Relaxed structures from a DFT study of these cases:
- an O vacancy with added SH near the interface of amorphous Al2O3 on amorphous InGaZnO4
- an O vacancy near the interface of amorphous Al2O3 on amorphous InGaZnO4

They can include metastable forms and reference structures, such as a clean host or a free molecule. Learned potentials proposed many of the starting structures, and made any amorphous part.

A periodic cell (Al52Ga20HIn20O157SZn20, charge +1), relaxed in r2SCAN:
271
Lattice="11 0 0 0 11 0 0 0 25.6374" pbc="T T T"
O 7.591 9.489 0.233
O 0.293 9.93 0.246
Ga 8.307 3.748 0.323
In 2.585 3.96 0.495
O 5.716 7.185 0.646
Zn 6.967 0.258 0.716
Zn 3.573 0.548 0.688
Ga 5.708 5.303 1.078
O 8.982 5.329 1.083
In 3.594 7.519 1.082
O 1.412 7.729 1.136
In 9.428 9.107 1.065
O 5.878 3.237 1.182
In 10.961 6.154 1.157
O 3.854 5.389 1.331
O 3.116 2.216 1.639
O 9.095 2.662 1.621
O 3.358 9.823 1.602
Zn 10.997 2.908 1.657
O 0.418 0.983 1.758
Zn 1.482 9.656 1.839
O 0.941 4.494 2.169
O 5.824 0.304 2.365
O 9.655 7.543 2.526
O 8.787 10.613 2.481
Ga 5.789 2.134 2.585
O 6.407 5.567 2.863
Zn 8.457 5.814 2.937
Ga 10.362 0.324 3.1
O 4.325 7.709 3.086
Ga 2.849 2.046 3.43
Zn 8.85 2.875 3.518
O 0.393 9.737 3.473
In 4.292 9.902 3.489
O 1.069 6.723 3.711
O 7.146 2.113 3.843
O 4.593 2.715 3.902
Zn 4.976 4.729 3.959
Ga 1.337 4.88 3.967
Ga 10.748 7.985 3.955
O 2.94 0.399 4.188
O 9.358 4.558 4.248
In 7.392 10.96 4.175
O 1.604 3.013 4.313
Zn 2.892 7.13 4.261
In 6.061 7.354 4.276
O 10.073 1.462 4.515
O 6.038 9.422 4.484
O 3.197 5.194 4.588
O 7.945 6.921 4.991
Zn 1.598 10.215 4.979
O 2.963 8.866 5.082
Ga 5.714 2.466 5.513
O 6.159 4.278 5.529
O 8.752 10.108 5.543
Zn 0.098 2.917 5.598
O 10.665 8.145 5.751
O 0.83 4.894 5.896
In 8.274 5.009 5.941
O 6.632 0.977 6.005
O 5.046 6.835 6.086
In 2.771 4.079 6.407
In 9.757 0.533 6.615
O 4.137 2.395 6.607
In 8.674 8.264 6.594
Zn 0.279 6.537 6.698
O 0.835 10.776 6.67
In 3.895 8.327 6.88
Zn 2.74 0.936 6.991
O 9.687 2.638 7.027
O 1.482 2.51 7.098
Zn 5.641 5.396 7.313
O 4.164 10.426 7.26
O 9.396 6.3 7.355
O 1.772 7.683 7.511
O 6.972 8.826 7.73
Ga 0.782 9.266 7.75
In 6.369 10.854 7.691
O 7.408 4.441 7.777
O 3.991 4.538 8.113
O 8.406 0.432 8.293
O 10.059 9.032 8.394
In 8.018 2.576 8.512
Ga 4.322 2.697 8.596
O 5.997 1.916 8.7
In 0.179 3.018 8.672
Zn 8.512 5.543 8.975
O 4.15 8.349 9.017
O 3.254 1.152 9.063
Ga 3.837 10.254 9.143
O 5.866 6.131 9.207
O 1.904 9.76 9.245
O 10.902 1.082 9.382
Zn 2.216 7.715 9.495
O 9.45 3.876 9.613
In 6.249 8.168 9.57
O 1.704 3.87 9.805
O 5.639 10.393 9.825
Ga 9.867 7.997 9.923
Zn 1.583 0.506 10.018
Ga 4.518 5.269 10.104
O 0.369 7.001 10.107
O 8.231 7.129 10.118
In 9.334 0.14 10.282
O 4.344 3.42 10.466
Zn 6.029 1.294 10.587
O 7.955 1.695 10.6
O 3.031 6.376 10.655
In 1.053 5.373 11.133
Ga 2.67 3.004 11.205
O 9.776 9.341 11.231
O 2.054 1.35 11.653
In 9.176 3.024 11.661
Zn 7.308 6.367 11.792
O 3.277 9.242 11.791
O 5.266 5.884 11.853
Ga 4.14 7.472 11.869
O 5.85 8.421 11.93
O 0.126 3.53 11.965
O 4.925 1.135 12.137
O 8.04 4.671 12.272
Zn 4.924 10.237 12.282
O 10.022 0.972 12.445
O 2.437 4.282 12.626
Ga 0.825 1.081 12.996
H 10.06 5.634 12.974
Ga 9.834 8.767 13.007
O 0.019 5.722 13.112
O 8.264 7.699 13.115
Zn 4.123 5.05 13.322
Ga 2.22 8.987 13.319
O 7.418 2.147 13.397
O 3.284 7.218 13.47
O 0.544 8.108 13.487
Ga 5.586 2.022 13.557
Al 0.779 3.947 13.597
Ga 6.686 8.431 13.724
O 5.583 3.849 13.839
Al 7.395 4.067 13.807
O 1.422 10.617 13.896
O 6.252 10.199 13.982
O 1.131 2.351 14.268
In 8.905 0.942 14.368
O 9.474 9.879 14.438
S 9.467 3.417 14.631
Al 0.63 6.635 14.69
O 7.385 5.529 14.934
O 3.202 9.265 14.99
O 1.03 4.832 15.141
O 5.744 7.621 15.195
O 5.205 1.447 15.306
O 4.142 5.711 15.33
Al 3.687 7.552 15.3
O 10.152 7.088 15.546
Al 1.956 10.355 15.64
Al 6.081 10.925 15.589
O 2.029 6.947 15.74
Al 5.823 5.697 15.814
O 3.029 3.397 15.886
Al 9.87 8.882 15.883
Al 1.465 2.388 16.048
Al 2.559 5.136 16.013
Al 8.562 6.407 16.047
O 7.74 0.334 16.106
O 2.317 0.914 16.309
O 8.213 8.235 16.29
Al 4.562 2.734 16.422
O 0.444 9.609 16.361
O 10.757 1.966 16.667
O 5.735 4.081 16.729
O 5.525 9.745 16.759
Al 9.602 3.313 16.892
Al 6.548 8.24 16.9
O 8.872 5.004 17.14
O 6.729 6.379 17.299
O 4.03 7.63 17.299
O 7.972 2.687 17.4
Al 7.225 4.26 17.66
O 2.734 10.074 17.668
Al 7.878 0.988 17.763
O 2.451 5.222 17.787
O 4.347 1.879 17.928
Al 4.223 9.28 17.865
O 1.642 2.618 18.09
Al 0.972 9.54 18.086
Al 2.667 1.004 18.165
Al 2.755 6.867 18.319
Al 10.962 1.76 18.609
O 10.3 3.48 18.58
O 1.391 7.91 18.574
O 6.481 0.421 18.654
O 9.361 0.731 18.685
Al 1.217 4.284 18.733
O 6.769 8.48 18.683
O 10.242 9.064 18.658
O 0.938 0.194 18.819
O 0.127 5.699 18.905
Al 7.224 6.771 19.134
O 7.464 4.73 19.34
Al 9.469 5.017 19.268
O 8.961 6.794 19.291
Al 10.724 7.405 19.297
Al 5.146 1.459 19.489
O 4.573 9.308 19.644
Al 9.502 10.279 19.686
Al 6.402 9.916 19.823
O 3.378 0.834 19.888
O 3.474 6.703 19.939
O 5.962 6.372 20.325
O 0.5 1.912 20.433
O 1.921 4.239 20.396
O 6.008 2.773 20.452
O 8.013 10.155 20.53
Al 1.002 0.195 20.729
Al 4.861 7.736 20.746
Al 6.162 4.607 20.802
O 5.595 0.321 20.903
O 2.071 9.742 20.861
O 9.777 4.708 20.99
O 0.117 7.442 21.029
Al 3.774 10.423 20.979
Al 2.981 5.48 21.103
O 10.459 10.405 21.112
Al 1.326 2.973 21.511
O 6.237 8.745 21.452
O 4.411 4.563 21.648
Al 6.618 1.638 21.832
Al 1.667 8.169 21.792
Al 0.082 5.767 21.865
O 3.64 8.256 22.001
O 1.858 6.289 22.193
Al 7.611 9.601 22.16
O 8.278 2.333 22.262
O 7.198 4.855 22.308
Al 8.87 4.18 22.422
O 1.031 0.488 22.542
O 2.732 2.446 22.513
O 0.475 3.974 22.656
O 3.888 10.917 22.781
Al 4.173 3.363 22.933
Al 10.629 10.258 22.894
O 7.013 0.092 23.026
O 9.086 9.075 23.008
O 5.633 2.384 23.138
O 9.814 5.929 23.139
Al 2.499 0.851 23.328
O 0.786 8.871 23.286
O 5.037 6.442 23.579
Al 4.167 7.918 23.637
Al 6.59 5.765 23.715
Al 9.299 7.462 23.785
Al 5.374 10.835 23.764
Al 8.718 1.716 23.885
O 10.022 0.539 24.2
O 9.328 3.534 24.212
O 7.595 7.17 24.197
O 5.389 9.123 24.25
Al 0.11 3.949 24.347
O 4.085 3.485 24.696
O 2.852 8.063 24.769
O 2.164 0.545 24.986
Al 5.735 2.648 25.035
Al 1.066 8.408 25.023
O 6.707 4.607 25.094
O 5.218 0.815 25.247
O 7.521 1.953 25.196
O 1.017 5.169 25.21
O 10.287 7.68 25.245
Al 6.582 8.229 25.211
O 0.602 2.594 25.362
Al 0.461 0.763 25.523

A periodic cell (Al52Ga20HIn20O157SZn20, charge +1), relaxed in r2SCAN:
271
Lattice="11 0 0 0 11 0 0 0 25.6374" pbc="T T T"
O 7.575 9.477 0.24
O 0.296 9.919 0.238
Ga 8.316 3.75 0.308
In 2.587 3.958 0.482
Zn 6.979 0.26 0.715
Zn 3.571 0.556 0.701
O 5.713 7.181 0.671
In 9.421 9.104 1.044
Ga 5.704 5.296 1.072
O 8.969 5.331 1.103
In 3.588 7.511 1.095
O 5.848 3.241 1.174
In 10.947 6.152 1.19
O 1.403 7.724 1.168
O 3.849 5.379 1.349
O 9.109 2.669 1.609
Zn 0.012 2.911 1.639
O 3.338 9.836 1.622
O 0.422 0.981 1.74
O 3.095 2.226 1.657
Zn 1.461 9.662 1.843
O 0.925 4.497 2.208
O 5.811 0.314 2.38
O 8.756 10.647 2.423
O 9.622 7.571 2.547
Ga 5.765 2.151 2.578
O 6.388 5.571 2.869
Zn 8.435 5.84 2.944
Ga 10.328 0.345 3.052
O 4.28 7.712 3.102
Ga 2.82 2.069 3.445
Zn 8.834 2.927 3.487
O 0.359 9.766 3.483
In 4.249 9.913 3.506
O 7.138 2.151 3.818
O 1.006 6.741 3.756
O 4.57 2.739 3.898
Zn 4.931 4.749 3.939
Ga 1.311 4.9 3.997
Ga 10.704 8.027 3.98
In 7.329 10.963 4.096
O 2.915 0.426 4.21
O 9.352 4.584 4.266
Zn 2.833 7.155 4.257
In 6.02 7.349 4.271
O 1.612 3.04 4.381
O 10.08 1.508 4.46
O 5.994 9.416 4.492
O 3.171 5.23 4.613
O 7.912 6.926 4.981
Zn 1.558 10.266 4.994
O 2.902 8.891 5.083
O 8.72 10.1 5.428
Ga 5.691 2.498 5.488
O 6.131 4.307 5.522
Zn 0.096 2.983 5.647
O 10.621 8.191 5.791
O 6.546 0.959 5.916
O 0.819 4.933 5.94
In 8.25 5.021 5.948
O 5.037 6.88 6.114
In 9.706 0.595 6.42
In 2.758 4.11 6.439
In 8.611 8.28 6.541
O 4.129 2.42 6.622
Zn 0.233 6.567 6.725
O 0.761 10.814 6.685
In 3.836 8.355 6.868
Zn 2.711 0.983 7.033
O 9.692 2.667 7.02
O 1.467 2.543 7.166
Zn 5.631 5.429 7.315
O 4.097 10.462 7.266
O 9.349 6.35 7.378
O 1.715 7.734 7.529
In 6.295 10.871 7.613
O 6.983 8.872 7.723
O 7.383 4.455 7.776
Ga 0.735 9.314 7.775
O 8.37 0.474 8.084
O 4.005 4.57 8.118
In 8.033 2.589 8.506
O 10.035 9.137 8.548
Ga 4.364 2.717 8.579
O 6.03 1.895 8.675
In 0.17 3.056 8.761
Zn 8.491 5.535 9.004
O 4.125 8.377 8.986
O 3.265 1.185 9.119
O 5.886 6.16 9.237
Ga 3.816 10.279 9.168
O 1.877 9.801 9.266
Zn 2.218 7.743 9.497
In 6.225 8.2 9.541
O 10.85 1.194 9.646
O 9.37 3.828 9.639
O 1.757 3.894 9.829
O 5.653 10.377 9.773
In 9.291 10.901 9.88
Ga 9.882 7.964 10.033
Zn 1.552 0.51 10.088
Ga 4.552 5.276 10.134
O 0.395 6.995 10.103
O 8.233 7.125 10.151
O 4.454 3.411 10.418
Zn 6.084 1.229 10.547
O 8.036 1.475 10.591
O 3.092 6.43 10.655
Ga 2.788 2.959 11.14
In 1.195 5.442 11.199
O 9.7 9.386 11.253
O 2.129 1.348 11.689
In 9.264 2.673 11.744
Zn 7.182 6.531 11.807
O 3.396 9.306 11.804
O 0.027 3.672 11.869
O 5.256 5.843 11.908
Ga 4.176 7.462 11.932
O 5.918 8.357 11.967
O 5.188 1.104 12.206
O 8.067 4.735 12.223
H 8.951 5.095 12.414
Zn 5.05 10.216 12.374
O 2.582 4.125 12.574
O 10.179 1.071 12.854
Ga 1.007 1.155 13.128
Ga 9.785 8.925 13.053
O 8.294 7.708 13.18
O 0.737 5.716 13.263
O 0.566 8.314 13.309
Ga 2.324 9.1 13.33
Al 0.786 3.976 13.427
Zn 4.179 4.891 13.411
O 3.271 7.302 13.496
Ga 5.884 1.949 13.634
O 7.761 2.244 13.645
O 5.738 3.772 13.74
Al 7.498 4.108 13.901
Ga 6.73 8.392 13.873
O 1.587 10.698 13.989
O 6.268 10.155 14.07
O 1.186 2.54 14.303
Al 0.718 6.938 14.459
S 9.687 4.19 14.588
O 9.478 9.909 14.556
In 9.287 1.062 14.812
O 7.301 5.551 14.977
O 3.128 9.172 15.112
O 4.131 5.651 15.345
Al 3.642 7.458 15.337
O 5.718 7.598 15.266
O 5.336 1.426 15.353
O 10.275 7.202 15.413
O 1.955 6.667 15.652
Al 6.187 10.896 15.687
Al 8.787 6.282 15.794
Al 1.987 10.371 15.75
O 3.089 3.381 15.878
Al 5.785 5.71 15.932
Al 9.861 8.879 15.967
Al 1.4 2.498 16.128
O 7.832 0.295 16.216
Al 2.494 5.027 16.201
O 2.244 0.973 16.342
O 8.241 8.073 16.265
O 10.551 1.877 16.364
Al 4.604 2.709 16.439
O 0.455 9.61 16.402
O 0.775 4.217 16.527
O 5.779 4.039 16.735
Al 9.885 3.543 16.805
O 5.576 9.702 16.815
Al 6.608 8.168 16.958
O 8.111 2.764 17.249
O 8.901 5.128 17.189
O 3.927 7.634 17.289
O 6.56 6.358 17.447
Al 7.301 4.28 17.63
O 2.729 10.105 17.676
Al 7.937 1.113 17.801
O 4.316 1.868 17.942
O 2.651 5.216 17.947
Al 4.215 9.27 17.853
Al 0.955 9.527 18.129
Al 2.639 0.999 18.192
O 1.542 2.485 18.174
Al 2.777 6.875 18.422
Al 1.165 4.294 18.529
O 10.28 3.431 18.6
O 1.385 7.9 18.597
O 10.2 9.036 18.639
O 6.519 0.498 18.66
O 6.855 8.493 18.72
O 9.37 0.765 18.77
Al 10.927 1.756 18.825
O 0.891 0.143 18.905
O 0.1 5.701 18.874
Al 7.228 6.754 19.17
O 7.483 4.678 19.349
Al 9.462 5.001 19.292
Al 10.698 7.379 19.318
O 8.951 6.775 19.426
Al 5.137 1.456 19.496
O 4.6 9.293 19.632
Al 9.504 10.259 19.705
Al 6.425 9.932 19.81
O 3.373 0.811 19.91
O 3.49 6.748 20.022
O 1.866 4.247 20.336
O 5.977 6.357 20.37
O 5.996 2.757 20.472
O 0.464 1.854 20.568
O 8.016 10.189 20.56
Al 1.006 0.132 20.793
Al 6.169 4.585 20.794
Al 4.889 7.73 20.793
O 5.598 0.301 20.903
O 2.091 9.699 20.877
O 9.805 4.659 21.007
O 0.145 7.409 21.038
Al 3.791 10.396 20.991
Al 2.965 5.44 21.073
O 10.462 10.328 21.139
Al 1.34 3.008 21.488
O 6.252 8.742 21.477
O 4.398 4.539 21.638
Al 6.613 1.621 21.833
Al 1.691 8.127 21.805
Al 0.106 5.737 21.868
O 3.667 8.281 22.039
O 1.888 6.264 22.207
Al 7.617 9.6 22.175
O 8.273 2.314 22.267
O 7.199 4.831 22.314
Al 8.866 4.153 22.418
O 2.721 2.419 22.498
O 1.04 0.382 22.604
O 0.525 3.986 22.676
O 3.903 10.918 22.795
Al 4.164 3.341 22.919
Al 10.627 10.199 22.923
O 9.078 9.055 23.039
O 7.017 0.087 23.051
O 5.628 2.368 23.145
O 9.833 5.905 23.151
Al 2.505 0.836 23.336
O 0.774 8.797 23.304
O 5.043 6.434 23.609
Al 6.595 5.75 23.711
Al 4.169 7.907 23.663
Al 9.307 7.434 23.793
Al 5.377 10.823 23.784
Al 8.706 1.69 23.886
O 10.012 0.522 24.217
O 9.331 3.52 24.209
O 7.601 7.146 24.214
Al 0.108 3.963 24.347
O 5.383 9.115 24.279
O 4.076 3.475 24.686
O 2.851 8.043 24.797
O 2.176 0.557 25.002
Al 5.731 2.642 25.029
Al 1.064 8.376 25.039
O 6.711 4.599 25.098
O 7.519 1.953 25.205
O 1.005 5.171 25.245
Al 6.58 8.208 25.217
O 5.222 0.81 25.268
O 10.278 7.658 25.269
O 0.608 2.599 25.355
Al 0.462 0.76 25.502

A periodic cell (Al52Ga20HIn20O157SZn20, charge +4, net moment 1 μB), relaxed in r2SCAN:
271
Lattice="11 0 0 0 11 0 0 0 25.6374" pbc="T T T"
O 7.546 9.454 0.235
O 0.253 9.901 0.216
Ga 8.3 3.7 0.282
In 2.576 3.957 0.49
O 5.677 7.167 0.644
Zn 6.952 0.231 0.695
Zn 3.539 0.539 0.685
Ga 5.71 5.291 1.032
O 8.982 5.281 1.047
In 9.394 9.079 1.024
In 10.941 6.125 1.12
In 3.572 7.488 1.091
O 1.391 7.706 1.15
O 5.853 3.227 1.161
O 3.86 5.351 1.399
O 9.104 2.63 1.591
Zn 0.005 2.909 1.613
O 0.424 0.974 1.726
O 3.116 2.2 1.662
O 3.302 9.872 1.682
Zn 1.433 9.651 1.794
O 0.943 4.497 2.167
O 5.803 0.283 2.397
O 8.742 10.622 2.42
Ga 5.753 2.122 2.542
O 9.625 7.525 2.508
O 6.436 5.593 2.82
Zn 8.465 5.794 2.878
Ga 10.312 0.349 3.018
O 4.336 7.733 3.083
Ga 2.852 2.069 3.438
O 0.337 9.756 3.428
Zn 8.843 2.926 3.461
In 4.261 9.929 3.518
O 7.141 2.151 3.778
Zn 4.958 4.756 3.811
O 1.064 6.755 3.756
O 4.603 2.751 3.892
Ga 1.35 4.923 3.948
Ga 10.711 7.999 3.918
In 7.347 10.94 4.083
O 9.452 4.572 4.209
Zn 2.893 7.17 4.231
In 6.096 7.37 4.226
O 1.655 3.079 4.333
O 2.939 0.508 4.425
O 10.094 1.51 4.442
O 3.246 5.251 4.579
O 5.982 9.435 4.56
Zn 1.48 10.172 4.947
O 7.975 6.945 4.982
O 2.935 8.921 5.048
Ga 5.866 2.538 5.389
O 6.302 4.339 5.415
O 8.723 10.103 5.447
Zn 0.154 2.979 5.568
O 10.705 8.242 5.722
O 6.692 1.011 5.912
O 0.905 4.952 5.937
In 8.435 5.059 5.921
O 5.123 6.937 6.102
In 9.74 0.6 6.397
In 2.835 4.139 6.369
Zn 2.924 1.023 6.465
In 8.711 8.28 6.523
O 4.303 2.541 6.598
Zn 0.415 6.659 6.638
O 0.774 10.853 6.618
In 3.945 8.463 6.8
O 1.647 2.491 7.043
O 9.793 2.712 6.999
Zn 5.779 5.38 7.028
O 4.174 10.609 7.203
O 9.541 6.369 7.3
O 1.827 7.835 7.524
In 6.482 10.926 7.595
O 7.097 8.897 7.729
O 7.479 4.597 7.791
Ga 0.872 9.433 7.771
O 4.194 4.716 8.046
O 8.52 0.526 8.139
Ga 4.532 2.738 8.504
In 8.163 2.677 8.527
O 6.193 1.967 8.635
In 0.316 2.954 8.614
O 10.22 9.229 8.593
Zn 8.782 5.574 8.939
O 4.223 8.46 8.909
Ga 3.914 10.472 9.063
O 2.053 9.921 9.228
O 3.466 1.376 9.392
Zn 2.414 7.868 9.495
In 6.259 8.345 9.521
O 9.597 3.863 9.645
O 10.994 1.22 9.682
O 5.731 10.509 9.654
O 1.885 3.768 9.754
Ga 4.604 5.32 9.804
O 6.142 6.265 9.872
O 8.608 7.154 10.041
Ga 10.177 8.06 10.04
In 9.413 10.979 9.982
Zn 1.647 0.494 10.191
O 0.722 7.117 10.211
O 4.664 3.548 10.34
Zn 6.209 1.28 10.539
O 8.149 1.603 10.583
O 3.367 6.421 10.699
Ga 3.077 2.783 10.97
In 1.352 5.342 10.958
O 9.972 9.422 11.321
Zn 7.425 6.675 11.477
O 5.847 8.566 11.689
O 2.171 1.389 11.782
In 9.325 2.838 11.799
Ga 4.234 7.641 11.89
O 3.277 9.323 11.885
O 5.26 1.21 12.188
O 0.012 4.203 12.151
O 8.279 4.79 12.341
O 2.727 4.14 12.351
Zn 4.959 10.338 12.412
H 9.119 5.217 12.585
O 10.181 1.125 12.723
O 5.981 6.346 12.874
Ga 0.968 1.018 13.108
O 8.293 7.72 13.063
Ga 9.829 8.78 13.068
Al 1.266 3.917 13.363
Zn 4.056 5.17 13.41
O 0.546 7.911 13.444
Ga 2.221 8.933 13.372
Al 6.918 4.97 13.518
O 3.416 7.202 13.48
Ga 6.024 2.088 13.615
O 7.87 2.213 13.598
O 5.583 3.866 13.571
Ga 6.585 8.15 13.708
O 6.128 9.961 14.009
O 1.367 10.507 13.979
O 1.073 2.454 14.248
O 1.492 5.269 14.405
O 9.533 9.804 14.54
In 9.142 0.896 14.676
S 10.013 4.195 14.931
Al 0.716 6.808 14.861
O 3.16 9.201 15.038
O 7.383 5.543 15.093
O 5.29 1.465 15.264
O 4.138 5.674 15.385
Al 3.746 7.544 15.42
O 5.717 7.581 15.364
Al 6.045 10.842 15.556
O 10.169 7.036 15.687
Al 1.925 10.279 15.75
O 2.889 3.365 15.861
Al 2.523 5.115 15.971
Al 5.78 5.719 16.017
O 2.059 6.969 15.973
Al 9.82 8.843 16.025
O 7.698 0.163 16.135
Al 1.222 2.384 16.08
O 0.09 4.101 16.167
O 2.127 0.909 16.305
O 10.355 1.719 16.269
Al 8.535 6.381 16.266
Al 4.459 2.684 16.397
O 8.193 8.187 16.394
O 0.426 9.51 16.424
O 5.632 4.048 16.781
O 5.46 9.746 16.799
Al 9.514 3.182 16.97
Al 6.517 8.259 16.979
O 8.752 4.875 17.236
O 7.841 2.552 17.3
O 6.713 6.372 17.414
O 4.052 7.612 17.367
O 2.664 10.04 17.648
Al 7.127 4.094 17.732
Al 7.788 0.871 17.773
O 2.445 5.143 17.764
O 4.191 1.836 17.907
Al 4.178 9.277 17.913
O 1.332 2.53 18.024
Al 2.532 0.95 18.162
Al 0.911 9.452 18.16
Al 2.725 6.813 18.29
O 1.331 7.806 18.603
O 6.378 0.386 18.684
O 9.274 0.601 18.711
O 10.013 3.227 18.674
Al 1.235 4.235 18.709
O 10.172 8.951 18.66
O 6.753 8.477 18.751
O 0.852 0.129 18.862
Al 10.795 1.653 18.887
O 0.037 5.521 18.865
Al 7.177 6.747 19.191
Al 9.364 4.869 19.295
O 8.915 6.679 19.272
Al 10.672 7.264 19.289
O 7.384 4.608 19.391
Al 5.034 1.414 19.491
O 4.513 9.268 19.673
Al 9.425 10.142 19.722
O 3.275 0.777 19.886
O 3.439 6.638 19.919
Al 6.333 9.892 19.883
O 1.94 4.13 20.351
O 5.922 6.326 20.362
O 0.462 1.825 20.545
O 5.9 2.716 20.451
O 7.946 10.134 20.586
Al 0.972 0.09 20.788
Al 6.095 4.547 20.82
Al 4.806 7.682 20.763
O 2.027 9.646 20.842
O 5.501 0.279 20.925
O 9.727 4.636 21.015
O 0.054 7.343 21.014
Al 3.719 10.369 21.002
Al 2.948 5.421 21.085
O 10.416 10.315 21.122
Al 1.332 2.935 21.533
O 6.172 8.706 21.482
O 4.364 4.521 21.668
Al 6.547 1.588 21.824
Al 1.618 8.077 21.783
Al 0.029 5.697 21.885
O 3.582 8.182 22.011
O 8.21 2.275 22.241
O 1.813 6.216 22.163
Al 7.551 9.548 22.207
O 7.142 4.798 22.313
Al 8.795 4.098 22.421
O 2.704 2.374 22.53
O 1.007 0.359 22.584
O 0.486 3.952 22.647
O 3.839 10.847 22.802
Al 4.13 3.32 22.947
Al 10.578 10.172 22.913
O 6.97 0.059 23.047
O 9.04 9.02 23.028
O 5.584 2.333 23.148
O 9.791 5.861 23.177
Al 2.465 0.787 23.349
O 0.732 8.766 23.276
O 4.996 6.403 23.611
Al 4.132 7.883 23.645
Al 6.554 5.734 23.704
Al 9.271 7.403 23.793
Al 5.33 10.8 23.779
Al 8.657 1.641 23.858
O 9.975 0.489 24.191
O 9.299 3.467 24.178
O 7.561 7.132 24.195
Al 0.076 3.934 24.326
O 5.355 9.09 24.251
O 4.059 3.461 24.707
O 2.83 8.05 24.794
O 2.135 0.515 25.008
Al 5.708 2.616 25.027
Al 1.04 8.365 25.016
O 6.696 4.58 25.083
O 7.49 1.919 25.193
O 1.008 5.141 25.197
Al 6.547 8.194 25.2
O 5.191 0.782 25.269
O 0.579 2.575 25.333
O 10.259 7.638 25.252
Al 0.419 0.744 25.491
